Relaxed point defects in AgHg2BS4 (Pmn21)

Each is one defect in a periodic cell, named by the atoms that it adds and removes. Nearby atoms may have rearranged, and its site needn't be the most stable one. Unless it was free, the lattice is the bulk crystal's, which may come from another functional.

Ge in place of one S atom (Ag8B8GeHg16S31, charge +3, atomic moments summing to 0.7 μB), relaxed in r2SCAN:
64
Lattice="7.7957 6.6207 -6.4556 7.7957 -6.6207 -6.4556 -7.7957 6.6207 -6.4556" pbc="T T T"
B 7.907 4.887 -16.326
S 9.485 4.448 -15.583
S 6.295 5.091 -15.44
Ge 6.53 7.37 -14.8
S 4.256 7.89 -14.685
Hg 2.144 4.781 -13.316
Hg 2.061 11.148 -13.161
Hg 9.69 4.611 -13.066
Ag 7.877 0.943 -12.98
B 3.908 1.229 -12.965
B 11.767 1.248 -12.984
Ag 0.107 7.249 -12.889
Hg 5.79 4.381 -12.84
B 3.962 7.808 -12.788
Ag 0.095 0.958 -12.729
S 10.128 2.111 -12.443
S 2.314 2.164 -12.396
S 2.253 8.636 -12.421
S 3.9 -0.573 -12.345
S 5.58 1.982 -12.321
S 11.855 -0.456 -12.09
S 3.94 6.009 -12.103
S 0.051 11.795 -11.665
S 7.728 -1.238 -11.645
S 0.092 5.078 -11.572
S 7.786 5.456 -11.621
Hg -1.317 2.254 -10.408
Hg -2.001 8.257 -10.134
Hg 9.529 1.98 -10.042
Hg 2.269 2.507 -9.972
Hg 2.045 8.433 -9.963
Ag 3.916 -1.039 -9.892
Hg 5.799 1.846 -9.78
B 7.763 -1.257 -9.716
B 7.828 5.282 -9.685
B -0.041 5.424 -9.661
Ag 11.181 -0.58 -9.629
Ag 3.874 5.445 -9.611
S 9.33 -2.226 -9.214
S 9.497 4.427 -9.191
S -1.7 4.6 -9.164
S 6.125 -2.062 -9.12
S 6.208 4.38 -9.141
S 7.83 0.524 -8.953
S -0.003 7.239 -9.037
S 1.525 4.599 -8.876
S 3.726 1.102 -8.475
S 3.922 7.71 -8.452
S -3.88 8.17 -8.43
Hg 5.848 -1.641 -6.662
Hg -1.949 4.539 -6.708
Hg 5.748 4.624 -6.705
B 3.818 1.25 -6.526
Hg 2.085 4.821 -6.365
S 5.586 -4.37 -6.26
Ag -0.105 1.224 -6.148
S 5.497 2.075 -6.063
S 2.247 2.198 -5.944
S 3.806 -0.514 -5.762
S -2.37 2.204 -5.571
Hg 1.853 1.712 -3.533
Ag 3.843 -0.749 -3.207
Hg -1.754 2.016 -3.073
S 0.067 0.391 -2.367
